Relaxed point defects in MgZn2Cd2Se5 (I-4m2)

Each is one defect in a periodic cell, named by the atoms that it adds and removes. Nearby atoms may have rearranged, and its site needn't be the most stable one. Unless it was free, the lattice is the bulk crystal's, which may come from another functional.

Se in place of one Cd atom (Cd17Mg9Se46Zn18, charge +2), relaxed in r2SCAN+rVV10:
90
Lattice="12.4221 0 0 0 12.4221 0 6.2111 6.2111 14.8367" pbc="T T T"
Mg 4.131 4.133 0.013
Mg 8.286 4.135 0.012
Mg 4.134 8.291 0.012
Mg 8.288 8.294 0.013
Se 4.138 2.049 1.518
Se 8.301 2.049 1.518
Se 12.43 2.061 1.458
Se 4.147 6.211 1.486
Se 8.288 6.213 1.487
Se 12.429 6.213 1.479
Se 4.138 10.378 1.513
Se 8.302 10.384 1.514
Se 12.428 10.366 1.46
Zn 2.053 2.144 2.796
Zn 10.393 2.156 2.79
Zn 2.082 6.207 2.807
Zn 6.221 6.211 2.825
Zn 10.362 6.209 2.805
Zn 2.054 10.27 2.792
Zn 6.224 10.35 2.842
Zn 10.391 10.27 2.796
Zn 6.223 2.084 2.85
Se 6.211 4.148 4.166
Se 2.086 4.151 4.177
Se 10.338 4.156 4.178
Se 2.09 8.267 4.174
Se 6.211 8.285 4.158
Se 10.336 8.267 4.176
Se 2.047 12.419 4.18
Se 6.213 12.427 4.18
Se 10.384 12.425 4.191
Cd 12.423 4.207 5.74
Cd 12.424 8.207 5.729
Cd 4.161 4.172 5.797
Cd 8.257 4.17 5.796
Cd 4.165 8.265 5.796
Cd 8.255 8.264 5.794
Cd 4.182 12.429 5.847
Se 12.418 12.423 5.811
Cd 8.235 12.428 5.853
Se 4.146 6.217 7.422
Se 8.272 6.216 7.421
Se 12.421 6.212 7.43
Se 4.135 10.34 7.408
Se 8.28 10.338 7.409
Se 12.419 10.389 7.36
Se 12.406 14.448 7.369
Se 4.13 14.515 7.409
Se 8.275 14.515 7.411
Cd 6.208 6.21 9.049
Cd 10.326 6.208 9.036
Cd 14.512 6.211 9.037
Cd 6.207 10.354 9.048
Cd 6.2 14.493 9.048
Cd 10.283 10.369 9.075
Cd 14.557 10.379 9.077
Cd 10.266 14.469 9.088
Cd 14.551 14.465 9.078
Se 10.369 8.281 10.644
Se 14.468 8.287 10.639
Se 10.365 16.558 10.648
Se 14.471 16.555 10.637
Se 6.205 8.285 10.654
Se 6.209 12.422 10.662
Se 10.372 12.416 10.685
Se 14.476 12.42 10.689
Se 6.204 16.559 10.658
Zn 8.278 8.285 11.981
Zn 12.422 8.271 12.009
Zn 16.554 8.286 11.98
Zn 8.278 12.413 12.006
Zn 16.571 12.409 12.014
Zn 8.276 16.54 11.989
Zn 12.424 16.55 12.006
Zn 16.553 16.537 11.984
Zn 12.423 12.412 12.055
Se 8.296 6.208 13.312
Se 12.424 6.203 13.346
Se 16.547 6.206 13.307
Se 8.291 10.344 13.34
Se 16.553 10.34 13.344
Se 8.292 14.487 13.342
Se 16.554 14.488 13.344
Se 12.42 10.329 13.369
Se 12.423 14.503 13.368
Mg 6.208 6.213 14.768
Mg 10.345 6.216 14.82
Mg 14.501 6.218 14.818
Mg 6.212 10.366 14.808
Mg 6.212 14.485 14.81

Se in place of one Zn atom (Cd18Mg9Se46Zn17, charge +2), relaxed in r2SCAN+rVV10:
90
Lattice="12.4221 0 0 0 12.4221 0 6.2111 6.2111 14.8367" pbc="T T T"
Mg 12.418 4.134 0.026
Mg 12.415 8.285 0.025
Mg 4.115 12.423 0.014
Mg 8.301 12.421 0.015
Mg 12.421 12.422 0.009
Mg 4.06 4.146 0.075
Mg 8.349 4.143 0.069
Mg 4.057 8.276 0.075
Mg 8.349 8.274 0.067
Se 4.159 2.064 1.498
Se 8.28 2.063 1.497
Se 12.43 2.066 1.493
Se 4.159 6.212 1.52
Se 8.274 6.21 1.514
Se 12.429 6.21 1.49
Se 4.16 10.359 1.494
Se 8.28 10.355 1.492
Se 12.43 10.354 1.49
Zn 2.078 2.077 2.841
Zn 10.368 2.075 2.841
Zn 10.373 6.218 2.85
Zn 10.367 10.346 2.834
Zn 2.079 10.35 2.834
Zn 6.225 2.082 2.859
Zn 2.068 6.219 2.855
Zn 6.224 6.219 2.895
Zn 6.225 10.358 2.853
Se 2.076 4.145 4.173
Se 6.21 4.14 4.196
Se 10.346 4.144 4.171
Se 2.077 8.291 4.175
Se 6.211 8.3 4.192
Se 10.346 8.287 4.175
Se 2.082 12.424 4.158
Se 6.209 12.43 4.176
Se 10.34 12.42 4.155
Cd 12.42 12.426 5.739
Cd 4.133 4.144 5.802
Cd 8.286 4.145 5.801
Cd 12.42 4.164 5.776
Cd 4.136 8.285 5.802
Cd 8.284 8.286 5.802
Cd 12.421 8.266 5.778
Cd 4.135 12.426 5.781
Cd 8.283 12.429 5.776
Se 4.143 6.213 7.416
Se 8.271 6.213 7.416
Se 12.417 6.213 7.424
Se 4.148 10.367 7.419
Se 8.265 10.37 7.417
Se 12.419 10.366 7.382
Se 4.147 14.48 7.42
Se 8.266 14.481 7.419
Se 12.417 14.483 7.381
Cd 6.205 6.208 9.026
Cd 10.335 6.204 9.011
Cd 14.498 6.21 9.009
Cd 10.356 10.238 8.952
Cd 14.479 10.243 8.955
Cd 6.206 10.315 9.033
Cd 6.205 14.525 9.034
Cd 10.357 14.596 8.956
Cd 14.476 14.596 8.956
Se 6.205 12.419 10.631
Se 10.257 12.414 10.602
Se 14.572 12.416 10.6
Se 6.206 8.269 10.662
Se 10.344 8.268 10.663
Se 14.506 8.271 10.663
Se 6.211 16.568 10.663
Se 10.343 16.564 10.667
Se 14.509 16.566 10.662
Zn 12.427 8.144 11.909
Zn 12.43 16.656 11.912
Zn 8.262 8.25 11.991
Zn 16.582 8.252 12.003
Se 12.415 12.408 11.972
Zn 8.263 16.564 11.999
Zn 16.585 16.567 12.002
Zn 8.166 12.409 12.096
Zn 16.669 12.413 12.095
Se 8.278 6.203 13.344
Se 16.564 6.202 13.35
Se 8.274 10.329 13.346
Se 16.563 10.335 13.347
Se 8.272 14.494 13.348
Se 16.563 14.496 13.347
Se 12.421 6.195 13.377
Se 12.415 10.217 13.396
Se 12.413 14.603 13.403

Se in place of one Zn atom (Cd18Mg9Se46Zn17, charge +1, atomic moments summing to 0.6 μB), relaxed in r2SCAN+rVV10:
90
Lattice="12.4221 0 0 0 12.4221 0 6.2111 6.2111 14.8367" pbc="T T T"
Mg 4.142 4.115 0.022
Mg 8.294 4.111 0.017
Mg 12.427 4.116 0.048
Mg 12.398 8.286 0.029
Mg 4.124 12.418 0.013
Mg 8.297 12.415 0.012
Mg 12.421 12.416 0.007
Mg 4.028 8.26 0.077
Mg 8.342 8.252 0.05
Se 8.296 2.05 1.505
Se 12.434 2.046 1.509
Se 4.148 2.052 1.506
Se 4.146 6.187 1.502
Se 8.29 6.185 1.493
Se 12.429 6.208 1.493
Se 4.144 10.348 1.499
Se 8.286 10.338 1.487
Se 12.427 10.353 1.498
Zn 2.083 2.064 2.847
Zn 6.227 2.06 2.838
Zn 10.369 2.065 2.845
Zn 2.071 6.204 2.849
Zn 6.227 6.212 2.841
Zn 10.37 6.207 2.845
Zn 6.224 10.343 2.84
Zn 10.365 10.345 2.841
Zn 2.072 10.353 2.85
Se 2.065 4.135 4.179
Se 6.213 4.14 4.157
Se 10.36 4.137 4.177
Se 2.071 8.279 4.175
Se 6.219 8.279 4.171
Se 10.352 8.279 4.176
Se 2.072 12.419 4.184
Se 6.213 12.411 4.168
Se 10.35 12.414 4.175
Cd 12.423 4.138 5.807
Cd 4.147 4.153 5.777
Cd 8.276 4.166 5.776
Cd 4.146 8.27 5.787
Cd 8.283 8.291 5.8
Cd 12.422 8.276 5.798
Cd 4.146 12.415 5.792
Cd 8.278 12.421 5.786
Cd 12.417 12.419 5.789
Se 4.143 6.206 7.412
Se 8.272 6.218 7.413
Se 12.418 6.209 7.425
Se 4.161 10.341 7.407
Se 8.283 10.362 7.422
Se 12.428 10.355 7.426
Se 4.169 14.498 7.387
Se 8.242 14.506 7.382
Se 12.427 14.476 7.431
Cd 6.206 6.204 9.03
Cd 10.337 6.231 9.022
Cd 14.499 6.195 9.023
Cd 14.511 10.244 8.998
Cd 6.215 10.311 9.035
Cd 10.357 10.276 9.012
Cd 6.206 14.507 9.038
Cd 14.531 14.515 8.987
Cd 10.313 14.574 8.956
Se 6.212 12.406 10.639
Se 10.111 12.448 10.586
Se 14.71 12.39 10.579
Se 14.5 8.245 10.676
Se 6.213 8.263 10.668
Se 10.351 8.273 10.68
Se 14.494 16.542 10.659
Se 6.2 16.56 10.665
Se 10.334 16.57 10.653
Se 12.377 12.85 11.705
Zn 12.414 16.702 11.922
Zn 8.273 8.259 12.001
Zn 12.429 8.262 12.001
Zn 16.574 8.255 12.004
Zn 8.264 16.564 11.994
Zn 16.563 16.551 12.008
Zn 8.144 12.385 12.117
Zn 16.669 12.366 12.081
Se 16.562 14.471 13.344
Se 8.279 6.198 13.35
Se 12.422 6.227 13.377
Se 16.566 6.192 13.352
Se 8.276 10.316 13.38
Se 12.428 10.266 13.387
Se 16.584 10.309 13.379
Se 8.247 14.496 13.355
Se 12.385 14.682 13.425

Mg in place of one Se atom (Cd18Mg10Se44Zn18, charge +2), relaxed in r2SCAN+rVV10:
90
Lattice="12.4221 0 0 0 12.4221 0 6.2111 6.2111 14.8367" pbc="T T T"
Mg 4.122 8.281 0.029
Mg 8.304 8.285 0.033
Mg 12.421 8.282 0.011
Se 4.165 2.072 1.456
Se 8.284 2.076 1.461
Se 12.458 2.072 1.498
Se 4.11 6.207 1.512
Se 8.306 6.202 1.526
Se 12.41 6.2 1.507
Se 4.112 10.356 1.509
Se 8.308 10.369 1.522
Se 12.414 10.365 1.505
Zn 10.353 2.081 2.744
Zn 2.142 2.071 2.834
Zn 6.222 2.069 2.794
Zn 6.199 6.236 2.816
Zn 10.372 6.283 2.849
Zn 6.203 10.339 2.812
Zn 10.374 10.288 2.843
Zn 2.043 6.225 2.878
Zn 2.047 10.351 2.877
Se 6.174 4.142 4.127
Se 6.176 12.426 4.132
Se 2.049 4.122 4.188
Se 2.068 8.288 4.205
Se 6.215 8.289 4.168
Se 2.05 12.449 4.191
Se 10.438 4.098 4.271
Se 10.378 8.288 4.253
Se 10.436 12.478 4.264
Cd 8.185 4.381 5.714
Cd 8.187 12.192 5.717
Cd 4.127 4.218 5.767
Cd 4.154 8.285 5.799
Cd 8.253 8.285 5.807
Cd 4.129 12.353 5.769
Mg 10.332 14.496 5.849
Cd 12.468 8.288 5.875
Cd 12.702 3.586 6.07
Cd 12.703 12.99 6.069
Se 12.463 6.001 7.283
Se 12.462 10.571 7.283
Se 4.095 14.496 7.348
Se 8.271 14.497 7.311
Se 4.155 6.222 7.429
Se 4.155 10.346 7.43
Se 8.307 6.251 7.475
Se 8.306 10.317 7.475
Cd 10.475 6.229 8.971
Cd 14.453 6.244 8.979
Cd 10.472 10.334 8.972
Cd 14.452 10.319 8.979
Cd 6.205 6.231 9.056
Cd 6.204 10.329 9.058
Cd 6.085 14.492 9.069
Cd 9.968 14.491 9.33
Cd 14.789 14.49 9.269
Se 10.395 8.28 10.609
Se 14.481 8.28 10.632
Se 6.221 8.278 10.682
Se 6.228 12.424 10.653
Se 10.378 12.358 10.672
Se 14.477 12.364 10.666
Se 6.227 16.556 10.653
Se 10.374 16.624 10.672
Se 14.477 16.617 10.663
Zn 8.323 8.262 11.967
Zn 12.429 8.268 11.996
Zn 16.553 8.266 11.984
Zn 8.288 12.4 12.026
Zn 16.574 12.403 12.013
Zn 12.434 16.531 12.046
Zn 8.285 16.562 12.029
Zn 16.573 16.557 12.013
Zn 12.436 12.431 12.054
Se 8.29 6.212 13.339
Se 12.427 6.2 13.344
Se 16.57 6.205 13.337
Se 8.29 10.331 13.333
Se 12.427 10.345 13.344
Se 16.572 10.34 13.335
Se 8.284 14.485 13.345
Se 16.563 14.485 13.342
Se 12.427 14.488 13.39
Mg 6.216 6.223 14.831
Mg 6.218 10.344 14.831
Mg 10.353 10.367 14.831
Mg 14.502 10.37 14.822
Mg 10.356 18.62 14.832
Mg 14.501 18.625 14.823

Mg in place of one Se atom (Cd18Mg10Se44Zn18, charge +4), relaxed in r2SCAN+rVV10:
90
Lattice="12.4221 0 0 0 12.4221 0 6.2111 6.2111 14.8367" pbc="T T T"
Mg 8.303 8.285 -0.001
Se 4.169 2.07 1.477
Se 8.268 2.073 1.464
Se 12.469 2.069 1.462
Se 4.184 6.224 1.465
Se 8.302 6.21 1.508
Se 12.457 6.208 1.517
Se 4.182 10.339 1.466
Se 8.303 10.359 1.508
Se 12.457 10.355 1.516
Zn 10.377 2.071 2.604
Zn 10.374 6.433 2.715
Zn 10.375 10.147 2.715
Zn 2.109 2.066 2.774
Zn 6.218 2.069 2.816
Zn 6.22 6.247 2.828
Zn 2.154 6.265 2.799
Zn 2.153 10.289 2.8
Zn 6.22 10.332 2.825
Se 2.171 4.139 4.106
Se 6.166 4.143 4.132
Se 2.174 12.418 4.104
Se 6.164 12.427 4.138
Se 10.285 4.107 4.203
Se 2.065 8.278 4.206
Se 6.213 8.291 4.165
Se 10.279 12.469 4.21
Se 10.405 8.29 4.283
Cd 12.523 4.728 5.415
Cd 12.52 11.836 5.411
Mg 10.167 14.502 5.645
Cd 4.156 4.204 5.826
Cd 8.05 4.396 5.838
Cd 4.159 8.283 5.782
Cd 8.237 8.292 5.782
Cd 8.048 12.19 5.846
Cd 4.154 12.361 5.829
Cd 12.5 8.282 5.926
Se 4.172 6.238 7.419
Se 4.173 10.325 7.42
Se 4.127 14.493 7.376
Se 8.372 14.503 7.361
Se 12.432 6.156 7.506
Se 8.263 6.303 7.496
Se 8.263 10.275 7.497
Se 12.434 10.408 7.503
Cd 6.173 6.247 9.105
Cd 14.581 6.246 9.06
Cd 10.319 6.26 9.081
Cd 6.174 10.319 9.105
Cd 10.323 10.312 9.078
Cd 14.582 10.315 9.06
Cd 6.097 14.494 9.112
Cd 14.94 14.489 9.393
Cd 9.886 14.494 9.521
Se 6.217 8.282 10.717
Se 10.366 8.285 10.703
Se 14.496 8.28 10.684
Se 10.38 12.341 10.727
Se 6.241 12.419 10.666
Se 14.506 12.354 10.706
Se 6.236 16.566 10.668
Se 10.375 16.648 10.73
Se 14.507 16.626 10.704
Zn 8.288 8.269 12.027
Zn 12.438 8.268 12.021
Zn 16.566 8.271 12.017
Zn 16.601 12.395 12.046
Zn 8.28 12.371 12.059
Zn 12.457 12.424 12.073
Zn 8.274 16.579 12.062
Zn 12.457 16.552 12.068
Zn 16.597 16.567 12.052
Se 8.297 14.48 13.335
Se 8.292 6.215 13.373
Se 12.437 6.208 13.36
Se 16.577 6.212 13.359
Se 8.293 10.33 13.377
Se 12.437 10.344 13.353
Se 16.578 10.339 13.36
Se 12.448 14.493 13.36
Se 16.585 14.484 13.356
Mg 6.217 10.369 14.822
Mg 10.372 10.355 14.833
Mg 14.505 10.369 14.816
Mg 6.239 14.493 14.831
Mg 10.364 14.493 14.814
Mg 6.218 18.616 14.82
Mg 10.369 18.63 14.833
Mg 14.507 18.622 14.817

Mg in place of one Se atom (Cd18Mg10Se44Zn18, charge -2), relaxed in r2SCAN+rVV10:
90
Lattice="12.4221 0 0 0 12.4221 0 6.2111 6.2111 14.8367" pbc="T T T"
Mg 12.415 0.013 0.007
Mg 0.022 4.115 0.03
Mg 4.121 4.138 0.009
Mg 0.002 8.277 0.008
Se 4.088 2.069 1.485
Se 8.225 2.073 1.463
Se 12.404 2.06 1.517
Se 4.121 6.222 1.486
Se 8.26 6.227 1.474
Se 12.402 6.207 1.499
Se 4.122 10.329 1.45
Se 12.387 10.35 1.487
Se 8.274 10.359 1.503
Zn 6.16 2.067 2.82
Zn 10.291 2.055 2.814
Zn 6.194 6.211 2.836
Zn 6.174 10.339 2.814
Zn 2.064 10.361 2.843
Zn 2.056 2.031 2.92
Zn 2.054 6.229 2.874
Zn 10.325 6.218 2.85
Zn 10.347 10.338 2.875
Se 6.046 12.409 4.138
Se 6.153 4.136 4.163
Se 10.314 4.135 4.175
Se 2.07 4.166 4.177
Se 2.033 8.297 4.2
Se 6.203 8.282 4.179
Se 10.373 8.281 4.215
Se 1.918 12.379 4.178
Se 10.32 12.448 4.237
Cd 8.08 12.316 5.729
Cd 8.201 4.112 5.799
Cd 4.116 8.299 5.808
Cd 8.277 8.259 5.818
Cd 3.975 12.492 5.819
Cd 12.508 3.723 5.939
Cd 4.108 4.078 5.855
Cd 12.428 8.399 5.933
Mg 10.604 14.216 6.084
Cd 13.344 13.463 6.601
Se 12.443 6.099 7.305
Se 12.411 10.675 7.268
Se 4.136 6.214 7.416
Se 8.298 6.178 7.425
Se 8.297 10.323 7.435
Se 4.112 10.373 7.419
Se 8.391 14.405 7.372
Se 4.126 14.506 7.544
Cd 11.332 14.649 8.913
Cd 6.21 6.19 9.027
Cd 10.43 6.16 9.016
Cd 14.447 6.15 9.017
Cd 6.196 10.352 9.014
Cd 14.378 10.395 8.983
Cd 10.461 10.473 9.012
Cd 6.264 14.48 9.011
Cd 14.153 14.347 9.069
Se 6.21 8.271 10.648
Se 10.363 8.309 10.577
Se 14.472 8.27 10.606
Se 10.362 12.542 10.614
Se 6.246 12.407 10.662
Se 6.242 16.547 10.665
Se 10.344 16.546 10.659
Se 14.513 16.513 10.659
Se 14.563 12.319 10.783
Zn 16.541 8.248 11.964
Zn 8.313 8.274 11.961
Zn 12.407 8.278 11.962
Zn 8.342 12.392 11.957
Zn 12.401 12.389 11.96
Zn 16.63 12.355 12.045
Zn 16.577 16.529 11.975
Zn 8.314 16.551 12.003
Zn 12.411 16.588 11.966
Se 8.275 6.225 13.346
Se 12.414 6.226 13.345
Se 16.562 6.192 13.339
Se 8.281 10.331 13.341
Se 8.272 14.469 13.344
Se 12.428 14.497 13.324
Se 12.393 10.333 13.351
Se 16.588 10.28 13.388
Se 16.577 14.469 13.355
Mg 10.341 6.214 14.833
Mg 14.485 6.208 14.823
Mg 14.474 10.361 14.816
Mg 10.359 14.479 14.797
Mg 14.483 14.511 14.814

Mg in place of one Se atom (Cd18Mg10Se44Zn18, charge +3, atomic moments summing to 0.4 μB), relaxed in r2SCAN+rVV10:
90
Lattice="12.4221 0 0 0 12.4221 0 6.2111 6.2111 14.8367" pbc="T T T"
Mg 0.013 8.283 0.004
Mg 4.142 8.282 0.002
Mg 8.304 8.284 0.016
Se 8.262 2.074 1.45
Se 4.152 2.071 1.471
Se 12.441 2.072 1.479
Se 4.149 6.216 1.489
Se 8.303 6.205 1.515
Se 12.429 6.206 1.512
Se 4.151 10.348 1.486
Se 8.306 10.363 1.512
Se 12.433 10.36 1.511
Zn 10.342 2.081 2.673
Zn 2.097 2.071 2.794
Zn 6.215 2.068 2.805
Zn 6.213 6.24 2.825
Zn 2.096 6.254 2.828
Zn 10.37 6.335 2.791
Zn 10.372 10.232 2.786
Zn 2.1 10.321 2.828
Zn 6.216 10.336 2.82
Se 2.127 4.137 4.131
Se 6.161 4.141 4.128
Se 2.132 12.433 4.134
Se 6.162 12.427 4.134
Se 10.305 4.095 4.211
Se 2.077 8.288 4.197
Se 6.215 8.29 4.166
Se 10.301 12.483 4.208
Se 10.377 8.286 4.253
Cd 12.532 4.312 5.684
Cd 12.528 12.238 5.669
Cd 4.144 4.206 5.806
Cd 8.109 4.34 5.785
Cd 4.16 8.282 5.79
Cd 8.246 8.288 5.793
Cd 8.109 12.239 5.793
Cd 4.146 12.361 5.811
Cd 12.474 8.282 5.852
Mg 10.491 14.499 5.87
Se 8.357 14.501 7.322
Se 4.163 6.231 7.425
Se 4.165 10.332 7.425
Se 4.129 14.495 7.368
Se 12.436 6.168 7.452
Se 8.273 6.265 7.468
Se 8.273 10.307 7.469
Se 12.436 10.397 7.452
Cd 14.542 6.245 9.043
Cd 10.348 6.25 9.049
Cd 14.544 10.311 9.043
Cd 6.192 6.237 9.081
Cd 6.192 10.328 9.083
Cd 10.347 10.311 9.051
Cd 6.143 14.496 9.066
Cd 14.887 14.488 9.335
Cd 10.009 14.492 9.376
Se 6.216 8.281 10.696
Se 10.363 8.279 10.683
Se 14.494 8.277 10.678
Se 6.237 12.43 10.654
Se 10.383 12.354 10.699
Se 14.499 12.36 10.689
Se 6.234 16.557 10.656
Se 10.379 16.629 10.699
Se 14.5 16.617 10.689
Zn 8.287 8.27 12.014
Zn 12.432 8.267 12.013
Zn 16.567 8.27 12.01
Zn 8.284 12.401 12.036
Zn 16.596 12.402 12.03
Zn 8.282 16.565 12.039
Zn 16.595 16.559 12.036
Zn 12.45 12.426 12.058
Zn 12.448 16.542 12.053
Se 12.428 10.346 13.347
Se 16.577 10.344 13.35
Se 8.292 14.487 13.344
Se 8.288 6.208 13.356
Se 12.429 6.201 13.35
Se 16.576 6.206 13.351
Se 8.289 10.343 13.354
Se 12.441 14.49 13.371
Se 16.577 14.484 13.352
Mg 6.218 10.362 14.827
Mg 10.359 10.361 14.832
Mg 14.501 10.373 14.815
Mg 6.217 18.628 14.828
Mg 10.359 18.627 14.833
Mg 14.502 18.62 14.816

Mg in place of one Se atom (Cd18Mg10Se44Zn18, charge -1, atomic moments summing to 0.5 μB), relaxed in r2SCAN+rVV10:
90
Lattice="12.4221 0 0 0 12.4221 0 6.2111 6.2111 14.8367" pbc="T T T"
Mg 0.025 4.117 0.022
Mg 4.119 4.13 0.02
Mg 0.011 8.304 0.016
Se 8.218 2.051 1.442
Se 4.097 2.051 1.496
Se 12.421 2.05 1.502
Se 4.143 6.235 1.472
Se 8.271 6.221 1.489
Se 12.414 6.215 1.497
Se 4.094 10.365 1.516
Se 8.266 10.354 1.509
Se 12.411 10.375 1.514
Zn 10.288 2.006 2.743
Zn 6.174 2.06 2.827
Zn 6.198 6.219 2.844
Zn 2.08 6.288 2.838
Zn 10.345 6.264 2.834
Zn 6.177 10.35 2.842
Zn 2.067 2.03 2.917
Zn 10.342 10.349 2.855
Zn 2.043 10.437 2.937
Se 2.126 4.199 4.109
Se 6.148 4.132 4.168
Se 10.275 4.118 4.151
Se 2.043 8.324 4.211
Se 6.2 8.283 4.187
Se 10.379 8.299 4.219
Se 6.108 12.423 4.177
Se 10.353 12.447 4.237
Se 1.88 12.465 4.31
Cd 12.579 3.807 5.809
Cd 8.148 4.168 5.835
Cd 4.126 8.296 5.824
Cd 8.273 8.287 5.81
Cd 8.149 12.335 5.783
Cd 4.023 12.456 5.813
Mg 10.484 14.433 5.842
Cd 4.098 4.079 5.854
Cd 12.438 8.42 5.926
Cd 13.035 13.529 6.642
Se 12.442 6.098 7.282
Se 12.44 10.703 7.28
Se 4.137 6.202 7.416
Se 8.297 6.22 7.438
Se 4.123 10.366 7.438
Se 8.475 14.459 7.436
Se 8.31 10.329 7.456
Se 4.02 14.48 7.524
Cd 10.438 6.133 9.007
Cd 14.444 6.149 9.008
Cd 6.204 6.195 9.037
Cd 6.206 10.347 9.035
Cd 10.483 10.417 9.005
Cd 14.397 10.387 9.01
Cd 11.263 14.405 8.988
Cd 6.203 14.463 8.959
Cd 14.119 14.362 9.087
Se 10.375 8.268 10.573
Se 14.468 8.258 10.61
Se 6.245 16.519 10.624
Se 10.382 16.46 10.582
Se 6.214 8.268 10.658
Se 6.249 12.424 10.655
Se 10.371 12.438 10.676
Se 14.505 16.511 10.65
Se 14.558 12.333 10.786
Zn 8.332 16.517 11.943
Zn 12.406 8.246 11.968
Zn 16.541 8.246 11.965
Zn 8.323 8.251 11.954
Zn 12.425 12.349 12.018
Zn 8.32 12.4 11.991
Zn 16.634 12.368 12.045
Zn 16.586 16.522 11.956
Zn 12.41 16.556 11.962
Se 8.295 6.183 13.307
Se 12.406 6.188 13.336
Se 16.569 6.18 13.324
Se 8.286 10.314 13.337
Se 8.284 14.482 13.347
Se 12.421 14.482 13.338
Se 12.402 10.29 13.376
Se 16.592 10.286 13.378
Se 16.583 14.481 13.358
Mg 6.223 6.213 14.814
Mg 14.491 10.357 14.823
Mg 10.357 14.522 14.829
Mg 14.486 14.504 14.819
Mg 10.339 18.626 14.831
Mg 14.486 18.605 14.8

Cd in place of one Se atom (Cd19Mg9Se44Zn18, charge +2), relaxed in r2SCAN+rVV10:
90
Lattice="12.4221 0 0 0 12.4221 0 6.2111 6.2111 14.8367" pbc="T T T"
Se 4.155 2.075 1.482
Se 8.28 2.071 1.485
Se 12.43 2.073 1.479
Se 4.138 6.235 1.491
Se 8.305 6.225 1.479
Se 12.426 6.22 1.49
Se 4.137 10.339 1.49
Se 8.29 10.339 1.485
Se 12.425 10.349 1.489
Zn 6.228 5.749 2.56
Zn 6.218 10.825 2.573
Zn 2.078 2.068 2.808
Zn 6.221 2.068 2.814
Zn 10.367 2.064 2.81
Zn 2.049 10.397 2.849
Zn 10.384 10.396 2.848
Zn 2.049 6.165 2.852
Zn 10.39 6.163 2.858
Cd 6.195 8.28 4.013
Se 2.107 8.284 4.141
Se 10.314 8.284 4.141
Se 2.055 4.123 4.168
Se 6.215 4.081 4.239
Se 10.37 4.118 4.17
Se 2.052 12.441 4.169
Se 10.366 12.437 4.17
Se 6.211 12.491 4.252
Cd 4.078 4.114 5.806
Cd 8.346 4.106 5.811
Cd 12.423 4.139 5.821
Cd 12.418 8.288 5.771
Cd 12.42 12.436 5.82
Cd 4.07 12.47 5.813
Cd 8.345 12.461 5.815
Cd 3.868 8.293 6.036
Cd 8.532 8.282 6.016
Se 4.17 6.166 7.439
Se 8.252 6.165 7.436
Se 12.422 6.232 7.398
Se 12.418 10.342 7.399
Se 4.162 10.415 7.444
Se 8.249 10.398 7.436
Se 4.137 14.504 7.441
Se 8.283 14.495 7.443
Se 12.421 14.498 7.424
Cd 10.364 6.209 9.045
Cd 14.477 6.207 9.047
Cd 10.36 10.356 9.046
Cd 6.212 6.212 9.111
Cd 6.208 10.352 9.108
Cd 14.47 10.358 9.051
Cd 6.208 14.493 9.05
Cd 10.362 14.493 9.051
Cd 14.479 14.493 9.051
Se 6.213 8.282 10.688
Se 10.345 8.281 10.655
Se 14.489 8.28 10.658
Se 6.21 12.438 10.678
Se 10.341 12.419 10.657
Se 14.489 12.422 10.663
Se 6.212 16.545 10.678
Se 10.34 16.565 10.657
Se 14.491 16.564 10.66
Zn 8.292 8.269 12.01
Zn 12.416 8.267 11.994
Zn 16.552 8.269 12
Zn 8.283 12.411 12.002
Zn 12.411 12.389 11.974
Zn 16.557 12.412 11.997
Zn 8.284 16.547 12.004
Zn 16.557 16.547 11.996
Zn 12.413 16.578 11.971
Se 8.273 6.198 13.345
Se 16.571 6.199 13.338
Se 8.276 10.349 13.345
Se 12.422 10.344 13.347
Se 16.574 10.347 13.338
Se 12.421 14.489 13.298
Se 12.422 6.204 13.35
Se 8.286 14.483 13.355
Se 16.562 14.485 13.351
Mg 6.208 6.216 14.83
Mg 10.339 6.233 14.802
Mg 14.507 6.233 14.798
Mg 10.341 10.342 14.803
Mg 14.509 10.331 14.795
Mg 6.211 10.353 14.83
Mg 6.211 14.496 14.824
Mg 10.378 14.498 14.776
Mg 14.466 14.495 14.771
